Relaxed surfaces of La4S2Br3 (P-3m1)

Miller indices refer to the conventional cell with roughly a = 4.2 Å, c = 17.9 Å. A slab's termination, or an adsorbate's site, needn't be the most stable one. Unless it was free, the lattice is the bulk crystal's, which may come from another functional.

A (0001) slab with N added as an adsorbate (9 Br, 12 La, 1 N and 6 S atoms), relaxed in RPBE with the first 21 atoms held:
28
Lattice="0 7.2252 0 -6.2572 3.6126 0 0 0 29.6422" pbc="T T F"
Br -2.086 1.204 6.203
Br -4.171 4.817 6.203
Br 0 4.817 6.203
La 0 0 8.157
La -2.086 3.613 8.157
La -4.171 7.225 8.157
S -4.171 2.408 9.746
S 0 2.408 9.746
S -2.086 6.021 9.746
La -2.086 1.204 11.332
La -4.171 4.817 11.332
La 0 4.817 11.332
Br 0 0 13.571
Br -2.086 3.613 13.571
Br -4.171 7.225 13.571
La -4.171 2.408 15.81
La 0 2.408 15.81
La -2.086 6.021 15.81
S -2.086 1.204 17.396
S -4.171 4.817 17.396
S 0 4.817 17.396
La 0 0.128 19.093
N 0 2.31 19.194
La -1.818 3.548 19.413
La -4.439 7.16 19.413
Br -4.154 2.676 21.074
Br -2.103 6.289 21.074
Br 0 3.555 21.938

A (0001) slab with N added as an adsorbate (9 Br, 12 La, 1 N and 6 S atoms), relaxed in RPBE with the first 21 atoms held:
28
Lattice="0 7.2252 0 -6.2572 3.6126 0 0 0 29.6422" pbc="T T F"
Br -2.086 1.204 6.203
Br -4.171 4.817 6.203
Br 0 4.817 6.203
La 0 0 8.157
La -2.086 3.613 8.157
La -4.171 7.225 8.157
S -4.171 2.408 9.746
S 0 2.408 9.746
S -2.086 6.021 9.746
La -2.086 1.204 11.332
La -4.171 4.817 11.332
La 0 4.817 11.332
Br 0 0 13.571
Br -2.086 3.613 13.571
Br -4.171 7.225 13.571
La -4.171 2.408 15.81
La 0 2.408 15.81
La -2.086 6.021 15.81
S -2.086 1.204 17.396
S -4.171 4.817 17.396
S 0 4.817 17.396
La -0.234 0.135 19.443
La -2.091 3.348 19.438
La -3.945 7.362 19.438
N -2.09 1.206 19.983
Br -4.52 2.61 21.332
Br -2.095 5.623 21.327
Br -5.917 6.228 21.327

A (0001) slab (9 Br, 12 La and 6 S atoms), relaxed in RPBE with the first 21 atoms held:
27
Lattice="0 7.2252 0 -6.2572 3.6126 0 0 0 29.6422" pbc="T T F"
Br -2.086 1.204 6.203
Br -4.171 4.817 6.203
Br 0 4.817 6.203
La 0 0 8.157
La -2.086 3.613 8.157
La -4.171 7.225 8.157
S -4.171 2.408 9.746
S 0 2.408 9.746
S -2.086 6.021 9.746
La -2.086 1.204 11.332
La -4.171 4.817 11.332
La 0 4.817 11.332
Br 0 0 13.571
Br -2.086 3.613 13.571
Br -4.171 7.225 13.571
La -4.171 2.408 15.81
La 0 2.408 15.81
La -2.086 6.021 15.81
S -2.086 1.204 17.396
S -4.171 4.817 17.396
S 0 4.817 17.396
La 0 0 18.976
La -2.086 3.614 18.976
La -4.171 7.227 18.976
Br -4.172 2.409 20.931
Br 0 2.425 20.933
Br -2.085 6.021 20.931

A (0001) slab with H added as an adsorbate (9 Br, 1 H, 12 La and 6 S atoms), relaxed in RPBE with the first 21 atoms held:
28
Lattice="0 7.2252 0 -6.2572 3.6126 0 0 0 29.6422" pbc="T T F"
Br -2.086 1.204 6.203
Br -4.171 4.817 6.203
Br 0 4.817 6.203
La 0 0 8.157
La -2.086 3.613 8.157
La -4.171 7.225 8.157
S -4.171 2.408 9.746
S 0 2.408 9.746
S -2.086 6.021 9.746
La -2.086 1.204 11.332
La -4.171 4.817 11.332
La 0 4.817 11.332
Br 0 0 13.571
Br -2.086 3.613 13.571
Br -4.171 7.225 13.571
La -4.171 2.408 15.81
La 0 2.408 15.81
La -2.086 6.021 15.81
S -2.086 1.204 17.396
S -4.171 4.817 17.396
S 0 4.817 17.396
La -2.086 3.613 18.97
La -4.171 7.225 18.97
La 0 0 19.284
Br -3.956 2.284 20.923
Br 0 2.657 20.923
Br -2.301 5.896 20.923
H 0 0 21.32

A (0001) slab with H added as an adsorbate (9 Br, 1 H, 12 La and 6 S atoms), relaxed in RPBE with the first 21 atoms held:
28
Lattice="0 7.2252 0 -6.2572 3.6126 0 0 0 29.6422" pbc="T T F"
Br -2.086 1.204 6.203
Br -4.171 4.817 6.203
Br 0 4.817 6.203
La 0 0 8.157
La -2.086 3.613 8.157
La -4.171 7.225 8.157
S -4.171 2.408 9.746
S 0 2.408 9.746
S -2.086 6.021 9.746
La -2.086 1.204 11.332
La -4.171 4.817 11.332
La 0 4.817 11.332
Br 0 0 13.571
Br -2.086 3.613 13.571
Br -4.171 7.225 13.571
La -4.171 2.408 15.81
La 0 2.408 15.81
La -2.086 6.021 15.81
S -2.086 1.204 17.396
S -4.171 4.817 17.396
S 0 4.817 17.396
La -0.123 0.071 19.117
La -2.086 3.47 19.117
La -4.048 7.296 19.117
H -2.086 1.204 19.826
Br -4.346 2.509 21.053
Br -2.086 5.819 21.053
Br -6.083 6.122 21.053

A (0001) slab with OH added as an adsorbate (9 Br, 1 H, 12 La, 1 O and 6 S atoms), relaxed in RPBE with the first 21 atoms held:
29
Lattice="0 7.2252 0 -6.2572 3.6126 0 0 0 29.6422" pbc="T T F"
Br -2.086 1.204 6.203
Br -4.171 4.817 6.203
Br 0 4.817 6.203
La 0 0 8.157
La -2.086 3.613 8.157
La -4.171 7.225 8.157
S -4.171 2.408 9.746
S 0 2.408 9.746
S -2.086 6.021 9.746
La -2.086 1.204 11.332
La -4.171 4.817 11.332
La 0 4.817 11.332
Br 0 0 13.571
Br -2.086 3.613 13.571
Br -4.171 7.225 13.571
La -4.171 2.408 15.81
La 0 2.408 15.81
La -2.086 6.021 15.81
S -2.086 1.204 17.396
S -4.171 4.817 17.396
S 0 4.817 17.396
La -2.086 3.613 18.898
La -4.172 7.225 18.898
La 0 0 19.69
Br -3.723 2.149 20.943
Br 0 2.93 20.943
Br -2.537 5.761 20.943
O -0.002 0.002 21.771
H -6.254 3.612 22.738

A (0001) slab with OH added as an adsorbate (9 Br, 1 H, 12 La, 1 O and 6 S atoms), relaxed in RPBE with the first 21 atoms held:
29
Lattice="0 7.2252 0 -6.2572 3.6126 0 0 0 29.6422" pbc="T T F"
Br -2.086 1.204 6.203
Br -4.171 4.817 6.203
Br 0 4.817 6.203
La 0 0 8.157
La -2.086 3.613 8.157
La -4.171 7.225 8.157
S -4.171 2.408 9.746
S 0 2.408 9.746
S -2.086 6.021 9.746
La -2.086 1.204 11.332
La -4.171 4.817 11.332
La 0 4.817 11.332
Br 0 0 13.571
Br -2.086 3.613 13.571
Br -4.171 7.225 13.571
La -4.171 2.408 15.81
La 0 2.408 15.81
La -2.086 6.021 15.81
S -2.086 1.204 17.396
S -4.171 4.817 17.396
S 0 4.817 17.396
La -2.084 3.686 19.11
La -4.104 7.189 19.117
La -0.064 7.188 19.107
O -2.082 6.023 19.816
H -2.071 6.021 20.792
Br -2.09 1.552 21.183
Br -4.474 4.645 21.173
Br -5.965 8.256 21.18
